Relaxed structures: P63/mmc MoS2(0001) on P-3m1 MgCl2(0001)

4 cells of MoS2(0001) on 3 of MgCl2(0001), with [2-1-10] along [1-100]; the film is strained by −1.4% and −1.4% in the plane and +1.2% along its normal. The learned potential PET-MAD placed the film on the substrate, for up to three pairs of terminations. DFT then relaxed up to 6 Å on each side of the interface, with the rest of the substrate held and the rest of the film rigid, and the same atoms of each slab alone.

The interface (24 Cl, 12 Mg, 16 Mo and 32 S atoms), relaxed in r2SCAN+rVV10:
84
Lattice="0 6.261 0 -5.4222 -3.1305 0 0 0 60.48" pbc="T T F"
Cl -1.811 1.04 7.54
Cl -3.618 4.17 7.54
Cl -0.004 4.17 7.54
Mg -3.621 -0.005 8.918
Mg -1.814 3.126 8.918
Mg -0.006 6.256 8.918
Cl -3.62 2.082 10.282
Cl -0.005 2.082 10.282
Cl -1.812 5.213 10.282
Cl -3.615 -2.087 13.376
Cl -1.807 1.044 13.376
Cl 0 4.174 13.376
Mg -3.615 0 14.742
Mg 0 0 14.742
Mg -1.807 3.131 14.742
Cl -1.807 -1.043 16.108
Cl -3.615 2.087 16.108
Cl 0 2.087 16.108
Cl -3.615 -2.087 19.22
Cl -1.807 1.044 19.22
Cl 0 4.174 19.22
Mg -3.615 0 20.586
Mg 0 0 20.586
Mg -1.807 3.131 20.586
Cl -1.807 -1.043 21.952
Cl -3.615 2.087 21.952
Cl 0 2.087 21.952
Cl -3.614 -2.085 25.032
Cl -1.808 1.048 25.026
Cl 0 4.175 25.032
Mg -3.615 0.004 26.4
Mg 0 0.003 26.399
Mg -1.808 3.131 26.402
Cl -1.806 -1.033 27.766
Cl -3.612 2.086 27.774
Cl -0.004 2.085 27.772
S -4.581 -0.307 31.156
S -1.873 1.256 31.15
S -4.588 2.825 31.154
S -1.875 4.379 31.159
Mo -3.681 -1.874 32.726
Mo -0.972 -0.311 32.722
Mo -3.681 1.259 32.722
Mo -0.968 2.819 32.724
S -4.582 -0.307 34.294
S -1.874 1.254 34.292
S -4.587 2.821 34.294
S -1.873 4.385 34.294
S -3.682 -1.875 37.405
S -0.971 -0.309 37.405
S -3.682 1.256 37.405
S -0.971 2.821 37.405
Mo -4.585 -0.311 38.972
Mo -1.874 1.254 38.972
Mo -4.585 2.819 38.972
Mo -1.874 4.385 38.972
S -3.682 -1.876 40.54
S -0.971 -0.311 40.54
S -3.682 1.254 40.54
S -0.971 2.82 40.54
S -4.59 -0.309 43.686
S -1.878 1.257 43.686
S -4.59 2.822 43.686
S -1.878 4.387 43.686
Mo -3.686 -1.873 45.254
Mo -0.975 -0.308 45.254
Mo -3.686 1.257 45.254
Mo -0.975 2.822 45.254
S -4.589 -0.308 46.821
S -1.878 1.257 46.821
S -4.589 2.823 46.821
S -1.878 4.388 46.821
S -3.684 -1.868 49.871
S -0.973 -0.303 49.871
S -3.684 1.263 49.871
S -0.973 2.828 49.871
Mo -4.587 -0.306 51.438
Mo -1.876 1.26 51.438
Mo -4.587 2.825 51.438
Mo -1.876 4.39 51.438
S -3.683 -1.87 53.005
S -0.972 -0.305 53.005
S -3.683 1.261 53.005
S -0.972 2.826 53.005

The strained slab of P63/mmc MoS2(0001) alone (16 Mo and 32 S atoms), relaxed in r2SCAN+rVV10:
48
Lattice="0 6.261 0 -5.4222 -3.1305 0 0 0 35.84" pbc="T T F"
S -4.585 -0.31 7.028
S -1.875 1.255 7.028
S -4.586 2.821 7.028
S -1.875 4.387 7.029
Mo -3.683 -1.876 8.595
Mo -0.972 -0.311 8.595
Mo -3.683 1.254 8.595
Mo -0.972 2.819 8.595
S -4.586 -0.31 10.161
S -1.875 1.255 10.161
S -4.585 2.821 10.161
S -1.875 4.386 10.161
S -3.68 -1.874 13.211
S -0.969 -0.308 13.211
S -3.68 1.257 13.211
S -0.969 2.822 13.211
Mo -4.583 -0.31 14.779
Mo -1.872 1.255 14.779
Mo -4.583 2.821 14.779
Mo -1.872 4.386 14.779
S -3.68 -1.875 16.347
S -0.969 -0.31 16.347
S -3.68 1.256 16.347
S -0.969 2.821 16.347
S -4.588 -0.307 19.493
S -1.877 1.258 19.493
S -4.588 2.823 19.493
S -1.877 4.388 19.493
Mo -3.685 -1.872 21.06
Mo -0.974 -0.307 21.06
Mo -3.685 1.258 21.06
Mo -0.974 2.824 21.06
S -4.587 -0.307 22.628
S -1.876 1.259 22.628
S -4.587 2.824 22.628
S -1.876 4.389 22.628
S -3.682 -1.867 25.678
S -0.971 -0.301 25.678
S -3.682 1.264 25.678
S -0.971 2.829 25.678
Mo -4.586 -0.304 27.245
Mo -1.875 1.261 27.245
Mo -4.586 2.826 27.245
Mo -1.875 4.391 27.245
S -3.681 -1.869 28.812
S -0.97 -0.303 28.812
S -3.681 1.262 28.812
S -0.97 2.827 28.812
